Relaxed structures from a DFT study of the Al vacancy on fcc Al(311)

They can include metastable forms and reference structures, such as a clean host or a free molecule. Learned potentials proposed many of the starting structures, and made any amorphous part.

A slab (Al71), relaxed in r2SCAN with the first 32 atoms held:
71
Lattice="5.6496 9.3688 0 -5.6496 9.3688 0 0 0 25" pbc="T T F"
Al 0 1.703 6.5
Al -1.412 6.388 6.5
Al 1.412 6.388 6.5
Al -2.825 11.072 6.5
Al 0 11.072 6.5
Al 2.825 11.072 6.5
Al -1.412 15.757 6.5
Al 1.412 15.757 6.5
Al -1.412 3.833 7.705
Al 1.412 3.833 7.705
Al -2.825 8.517 7.705
Al 0 8.517 7.705
Al 2.825 8.517 7.705
Al -1.412 13.201 7.705
Al 1.412 13.201 7.705
Al 0 17.886 7.705
Al -2.825 5.962 8.909
Al 0 5.962 8.909
Al 2.825 5.962 8.909
Al -4.237 10.646 8.909
Al -1.412 10.646 8.909
Al 1.412 10.646 8.909
Al 4.237 10.646 8.909
Al 0 15.331 8.909
Al 0 3.407 10.114
Al -4.237 8.091 10.114
Al -1.412 8.091 10.114
Al 1.412 8.091 10.114
Al 4.237 8.091 10.114
Al -2.825 12.776 10.114
Al 0 12.776 10.114
Al 2.825 12.776 10.114
Al 0.011 0.84 11.332
Al -1.41 5.541 11.32
Al 1.409 5.536 11.321
Al -2.825 10.219 11.331
Al -0.011 10.209 11.332
Al 2.825 10.225 11.303
Al -1.409 14.905 11.321
Al 1.41 14.91 11.32
Al -1.418 2.979 12.55
Al 1.389 2.974 12.533
Al 2.825 7.656 12.517
Al -1.39 12.342 12.533
Al 1.418 12.348 12.55
Al -2.825 7.672 12.581
Al -0.006 7.656 12.551
Al 0.006 17.024 12.551
Al -2.825 5.101 13.729
Al -0.009 5.104 13.732
Al 2.825 5.086 13.702
Al 1.418 9.79 13.698
Al 4.232 9.79 13.698
Al 0.009 14.472 13.732
Al -4.215 9.793 13.802
Al -1.435 9.793 13.803
Al -2.825 11.946 14.927
Al 1.442 7.19 14.97
Al 4.208 7.19 14.969
Al -4.243 7.257 15.025
Al -1.405 7.256 15.026
Al 2.824 11.916 15.014
Al 0.005 2.524 15.052
Al -0.006 11.892 15.052
Al 1.423 4.645 16.125
Al -1.415 4.669 16.123
Al 0.112 9.319 16.073
Al 2.826 9.326 16.093
Al 5.539 9.319 16.073
Al -1.423 14.014 16.125
Al 1.414 14.039 16.123

A slab (Al71), relaxed in r2SCAN with the first 32 atoms held:
71
Lattice="5.6496 9.3688 0 -5.6496 9.3688 0 0 0 25" pbc="T T F"
Al 0 1.703 6.5
Al -1.412 6.388 6.5
Al 1.412 6.388 6.5
Al -2.825 11.072 6.5
Al 0 11.072 6.5
Al 2.825 11.072 6.5
Al -1.412 15.757 6.5
Al 1.412 15.757 6.5
Al -1.412 3.833 7.705
Al 1.412 3.833 7.705
Al -2.825 8.517 7.705
Al 0 8.517 7.705
Al 2.825 8.517 7.705
Al -1.412 13.201 7.705
Al 1.412 13.201 7.705
Al 0 17.886 7.705
Al -2.825 5.962 8.909
Al 0 5.962 8.909
Al 2.825 5.962 8.909
Al -4.237 10.646 8.909
Al -1.412 10.646 8.909
Al 1.412 10.646 8.909
Al 4.237 10.646 8.909
Al 0 15.331 8.909
Al 0 3.407 10.114
Al -4.237 8.091 10.114
Al -1.412 8.091 10.114
Al 1.412 8.091 10.114
Al 4.237 8.091 10.114
Al -2.825 12.776 10.114
Al 0 12.776 10.114
Al 2.825 12.776 10.114
Al 0 0.843 11.324
Al -1.409 5.536 11.32
Al 1.409 5.536 11.32
Al -2.824 10.217 11.315
Al 0 10.219 11.325
Al 2.824 10.217 11.315
Al -1.419 14.906 11.311
Al 1.419 14.906 11.312
Al -1.404 2.971 12.548
Al 1.405 2.971 12.548
Al 0 7.661 12.545
Al -2.819 7.666 12.555
Al 2.819 7.666 12.555
Al -1.408 12.336 12.563
Al 1.408 12.336 12.562
Al 0 17.016 12.56
Al -2.828 5.107 13.726
Al 0 5.09 13.732
Al 2.828 5.108 13.726
Al -4.245 9.78 13.736
Al -1.384 9.81 13.75
Al 4.245 9.779 13.736
Al 0.001 14.456 13.714
Al 1.385 9.811 13.75
Al 0 2.545 15.033
Al -4.23 7.212 15.044
Al -1.416 7.207 15.009
Al 1.417 7.207 15.01
Al 4.23 7.211 15.044
Al -2.816 11.895 15.003
Al 2.815 11.895 15.002
Al -1.432 4.657 16.129
Al 1.431 4.657 16.13
Al -2.791 9.344 16.126
Al 0 9.309 16.105
Al 2.792 9.343 16.127
Al -1.38 13.979 16.067
Al 1.38 13.98 16.069
Al 0 18.712 16.133

A slab (Al131), relaxed in r2SCAN with the first 72 atoms held:
131
Lattice="8.4744 9.3688 0 -8.4744 9.3688 0 0 0 27" pbc="T T F"
Al -1.412 2.129 6.5
Al 1.412 2.129 6.5
Al -5.65 6.814 6.5
Al -2.825 6.814 6.5
Al 0 6.814 6.5
Al 2.825 6.814 6.5
Al 5.65 6.814 6.5
Al -4.237 11.498 6.5
Al -1.412 11.498 6.5
Al 1.412 11.498 6.5
Al 4.237 11.498 6.5
Al 0 16.183 6.5
Al -2.825 4.259 7.705
Al 0 4.259 7.705
Al 2.825 4.259 7.705
Al -7.062 8.943 7.705
Al -4.237 8.943 7.705
Al -1.412 8.943 7.705
Al 1.412 8.943 7.705
Al 4.237 8.943 7.705
Al 7.062 8.943 7.705
Al -2.825 13.627 7.705
Al 0 13.627 7.705
Al 2.825 13.627 7.705
Al 0 1.703 8.909
Al -4.237 6.388 8.909
Al -1.412 6.388 8.909
Al 1.412 6.388 8.909
Al 4.237 6.388 8.909
Al -5.65 11.072 8.909
Al -2.825 11.072 8.909
Al 0 11.072 8.909
Al 2.825 11.072 8.909
Al 5.65 11.072 8.909
Al -1.412 15.757 8.909
Al 1.412 15.757 8.909
Al -1.412 3.833 10.114
Al 1.412 3.833 10.114
Al -5.65 8.517 10.114
Al -2.825 8.517 10.114
Al 0 8.517 10.114
Al 2.825 8.517 10.114
Al 5.65 8.517 10.114
Al -4.237 13.202 10.114
Al -1.412 13.201 10.114
Al 1.412 13.202 10.114
Al 4.237 13.202 10.114
Al 0 17.886 10.114
Al -2.825 5.962 11.318
Al 0 5.962 11.318
Al 2.825 5.962 11.318
Al -7.062 10.646 11.318
Al -4.237 10.646 11.318
Al -1.412 10.646 11.318
Al 1.412 10.646 11.318
Al 4.237 10.646 11.318
Al 7.062 10.646 11.318
Al -2.825 15.331 11.318
Al 0 15.331 11.318
Al 2.825 15.331 11.318
Al -2.825 3.407 12.522
Al 0 3.407 12.522
Al 2.825 3.407 12.522
Al -7.062 8.091 12.522
Al -4.237 8.091 12.522
Al -1.412 8.091 12.522
Al 1.412 8.091 12.522
Al 4.237 8.091 12.522
Al 7.062 8.091 12.522
Al -2.825 12.776 12.522
Al 0 12.776 12.522
Al 2.825 12.776 12.522
Al 0.014 0.838 13.735
Al -4.238 5.537 13.724
Al -1.424 5.532 13.723
Al 1.408 5.526 13.724
Al 4.241 5.526 13.724
Al -5.649 10.205 13.73
Al -2.839 10.207 13.736
Al -0.003 10.218 13.714
Al 2.825 10.212 13.715
Al 5.653 10.218 13.714
Al -1.401 14.901 13.723
Al 1.413 14.906 13.724
Al -1.412 2.963 14.933
Al 1.398 2.959 14.913
Al 0.001 7.636 14.924
Al 2.825 7.649 14.931
Al 5.648 7.636 14.924
Al -2.827 7.654 14.938
Al -4.223 12.328 14.913
Al -1.412 12.332 14.933
Al 1.414 12.341 14.933
Al 4.236 12.341 14.933
Al 0.002 17.023 14.938
Al -5.65 7.663 14.964
Al -1.403 9.784 16.05
Al 7.053 9.784 16.05
Al -2.831 5.115 16.076
Al 0.004 5.08 16.066
Al 2.825 5.097 16.054
Al -7.04 9.797 16.14
Al -4.259 9.796 16.14
Al 1.418 9.789 16.058
Al 4.232 9.789 16.058
Al -2.828 14.449 16.067
Al 0.006 14.484 16.076
Al 2.825 14.475 16.07
Al -1.355 7.22 17.346
Al -5.649 11.96 17.283
Al -1.47 16.588 17.346
Al 0.011 2.546 17.409
Al 1.432 7.244 17.368
Al 4.218 7.243 17.368
Al -4.21 7.28 17.39
Al -2.835 11.915 17.409
Al 0.006 11.953 17.375
Al 2.825 11.95 17.379
Al 5.644 11.953 17.375
Al 1.386 16.649 17.389
Al -2.702 9.364 18.417
Al 0.041 9.399 18.447
Al 5.61 9.398 18.446
Al 8.352 9.365 18.417
Al -4.236 4.735 18.471
Al -1.406 4.703 18.468
Al 1.422 4.695 18.462
Al 4.228 4.695 18.462
Al 2.825 9.405 18.467
Al -1.419 14.072 18.468
Al 1.412 14.104 18.471

A slab (Al131), relaxed in r2SCAN with the first 72 atoms held:
131
Lattice="8.4744 9.3688 0 -8.4744 9.3688 0 0 0 27" pbc="T T F"
Al -1.412 2.129 6.5
Al 1.412 2.129 6.5
Al -5.65 6.814 6.5
Al -2.825 6.814 6.5
Al 0 6.814 6.5
Al 2.825 6.814 6.5
Al 5.65 6.814 6.5
Al -4.237 11.498 6.5
Al -1.412 11.498 6.5
Al 1.412 11.498 6.5
Al 4.237 11.498 6.5
Al 0 16.183 6.5
Al -2.825 4.259 7.705
Al 0 4.259 7.705
Al 2.825 4.259 7.705
Al -7.062 8.943 7.705
Al -4.237 8.943 7.705
Al -1.412 8.943 7.705
Al 1.412 8.943 7.705
Al 4.237 8.943 7.705
Al 7.062 8.943 7.705
Al -2.825 13.627 7.705
Al 0 13.627 7.705
Al 2.825 13.627 7.705
Al 0 1.703 8.909
Al -4.237 6.388 8.909
Al -1.412 6.388 8.909
Al 1.412 6.388 8.909
Al 4.237 6.388 8.909
Al -5.65 11.072 8.909
Al -2.825 11.072 8.909
Al 0 11.072 8.909
Al 2.825 11.072 8.909
Al 5.65 11.072 8.909
Al -1.412 15.757 8.909
Al 1.412 15.757 8.909
Al -1.412 3.833 10.114
Al 1.412 3.833 10.114
Al -5.65 8.517 10.114
Al -2.825 8.517 10.114
Al 0 8.517 10.114
Al 2.825 8.517 10.114
Al 5.65 8.517 10.114
Al -4.237 13.202 10.114
Al -1.412 13.201 10.114
Al 1.412 13.202 10.114
Al 4.237 13.202 10.114
Al 0 17.886 10.114
Al -2.825 5.962 11.318
Al 0 5.962 11.318
Al 2.825 5.962 11.318
Al -7.062 10.646 11.318
Al -4.237 10.646 11.318
Al -1.412 10.646 11.318
Al 1.412 10.646 11.318
Al 4.237 10.646 11.318
Al 7.062 10.646 11.318
Al -2.825 15.331 11.318
Al 0 15.331 11.318
Al 2.825 15.331 11.318
Al -2.825 3.407 12.522
Al 0 3.407 12.522
Al 2.825 3.407 12.522
Al -7.062 8.091 12.522
Al -4.237 8.091 12.522
Al -1.412 8.091 12.522
Al 1.412 8.091 12.522
Al 4.237 8.091 12.522
Al 7.062 8.091 12.522
Al -2.825 12.776 12.522
Al 0 12.776 12.522
Al 2.825 12.776 12.522
Al 0.004 0.841 13.722
Al -4.238 5.529 13.72
Al -1.411 5.529 13.72
Al 1.407 5.535 13.722
Al 4.23 5.533 13.712
Al -5.639 10.219 13.725
Al -2.825 10.22 13.725
Al -0.011 10.219 13.725
Al 2.821 10.21 13.723
Al 5.65 10.212 13.721
Al -1.405 14.902 13.712
Al 1.417 14.904 13.722
Al -1.398 2.956 14.94
Al 1.412 2.966 14.925
Al 2.823 7.648 14.934
Al 5.65 7.642 14.939
Al -5.636 7.66 14.933
Al -2.825 7.651 14.922
Al -0.014 7.66 14.933
Al -4.228 12.344 14.949
Al -1.422 12.344 14.949
Al 1.413 12.334 14.924
Al 4.224 12.325 14.94
Al 0.002 17.017 14.934
Al -2.825 5.088 16.058
Al 0.004 5.106 16.069
Al 2.827 5.113 16.067
Al -7.05 9.782 16.069
Al -4.21 9.817 16.087
Al -1.439 9.816 16.087
Al 1.402 9.781 16.069
Al 4.232 9.784 16.069
Al 7.067 9.784 16.069
Al -2.826 14.455 16.055
Al -0.003 14.482 16.067
Al 2.82 14.475 16.069
Al 0.018 2.572 17.388
Al -4.24 7.231 17.369
Al -1.409 7.231 17.37
Al 4.227 7.249 17.396
Al 1.406 7.271 17.381
Al -5.633 11.94 17.357
Al -0.017 11.938 17.356
Al 2.806 11.941 17.387
Al 5.649 11.935 17.378
Al -1.402 16.617 17.396
Al 1.419 16.64 17.381
Al -2.824 9.361 18.447
Al -4.2 14.064 18.419
Al -1.452 14.061 18.417
Al 0.01 0.037 18.468
Al -4.239 4.702 18.465
Al -1.412 4.702 18.465
Al 1.432 4.727 18.463
Al -5.601 9.41 18.472
Al -0.048 9.408 18.472
Al 2.815 9.407 18.468
Al 5.65 9.4 18.467
Al 1.391 14.095 18.462
